Relaxed crystal structures

Li2NiAl3 (P4/mmm), relaxed in PBE:
{"group": "P4/mmm", "cell": {"a": 3.027, "c": 9.126}, "sites": [["Ni", "1a", 0, 0, 0], ["Al", "2h", 0.5, 0.5, 0.1481], ["Li", "2g", 0, 0, 0.3265], ["Al", "1d", 0.5, 0.5, 0.5]]}

Li2NiAl3 (P3m1), relaxed in PBE:
{"group": "P3m1", "cell": {"a": 4.211, "c": 5.433}, "sites": [["Ni", "1a", 0, 0, 0], ["Al", "1c", "2/3", "1/3", 0.1057], ["Al", "1b", "1/3", "2/3", 0.3154], ["Li", "1a", 0, 0, 0.5056], ["Li", "1c", "2/3", "1/3", 0.6251], ["Al", "1b", "1/3", "2/3", 0.8229]]}

MoAl5 (C2/m), relaxed in r2SCAN:
{"group": "C2/m", "cell": {"a": 4.837, "b": 8.489, "c": 4.713, "beta": 107.64}, "sites": [["Mo", "2a", 0, 0, 0], ["Al", "4g", 0, 0.33, 0], ["Al", "2d", 0, 0.5, 0.5], ["Al", "4h", 0, 0.16, 0.5]]}

MoAl5 (R32), relaxed in r2SCAN:
{"group": "R32", "cell": {"a": 4.897, "c": 13.117}, "sites": [["Mo", "3a", 0, 0, 0], ["Al", "6c", 0, 0, 0.3377], ["Al", "9e", 0.343, 0, 0.5]]}

Li2NiAl3 (R-3m), relaxed in PBE:
{"group": "R-3m", "cell": {"a": 5.292, "c": 11.619}, "sites": [["Ni", "3a", 0, 0, 0], ["Al", "9d", 0.5, 0, 0.5], ["Li", "6c", 0, 0, 0.3759]]}

LiMgCoAl3 (P3m1), relaxed in r2SCAN:
{"group": "P3m1", "cell": {"a": 4.287, "c": 5.346}, "sites": [["Co", "1a", 0, 0, 0], ["Al", "1a", 0, 0, 0.474], ["Li", "1b", "1/3", "2/3", 0.3578], ["Mg", "1c", "2/3", "1/3", 0.6929], ["Al", "1b", "1/3", "2/3", 0.8974], ["Al", "1c", "2/3", "1/3", 0.178]]}

Li2CoAl3 (P-3m1), relaxed in r2SCAN:
{"group": "P-3m1", "cell": {"a": 4.173, "c": 5.115}, "sites": [["Li", "2d", "1/3", "2/3", 0.3221], ["Co", "1a", 0, 0, 0], ["Al", "1b", 0, 0, 0.5], ["Al", "2d", "1/3", "2/3", 0.8485]]}

Li2CoAl2Si (P-3m1), relaxed in r2SCAN:
{"group": "P-3m1", "cell": {"a": 4.128, "c": 4.988}, "sites": [["Co", "1a", 0, 0, 0], ["Si", "1b", 0, 0, 0.5], ["Li", "2d", "1/3", "2/3", 0.331], ["Al", "2d", "1/3", "2/3", 0.8477]]}

Li2CoAl2Si (P3m1), relaxed in r2SCAN:
{"group": "P3m1", "cell": {"a": 4.087, "c": 5.048}, "sites": [["Co", "1a", 0, 0, 0], ["Al", "1a", 0, 0, 0.508], ["Li", "1b", "1/3", "2/3", 0.3362], ["Li", "1c", "2/3", "1/3", 0.6959], ["Si", "1b", "1/3", "2/3", 0.8594], ["Al", "1c", "2/3", "1/3", 0.1694]]}

Li2ScCuAl4 (P4/mmm), relaxed in PBE:
{"group": "P4/mmm", "cell": {"a": 4.177, "c": 7.293}, "sites": [["Cu", "1a", 0, 0, 0], ["Li", "1c", 0.5, 0.5, 0], ["Li", "1b", 0, 0, 0.5], ["Sc", "1d", 0.5, 0.5, 0.5], ["Al", "4i", 0, 0.5, 0.219]]}

Li2TiNiAl4 (P4/mmm), relaxed in PBE:
{"group": "P4/mmm", "cell": {"a": 4.109, "c": 6.83}, "sites": [["Ni", "1a", 0, 0, 0], ["Li", "1c", 0.5, 0.5, 0], ["Li", "1b", 0, 0, 0.5], ["Ti", "1d", 0.5, 0.5, 0.5], ["Al", "4i", 0, 0.5, 0.223]]}
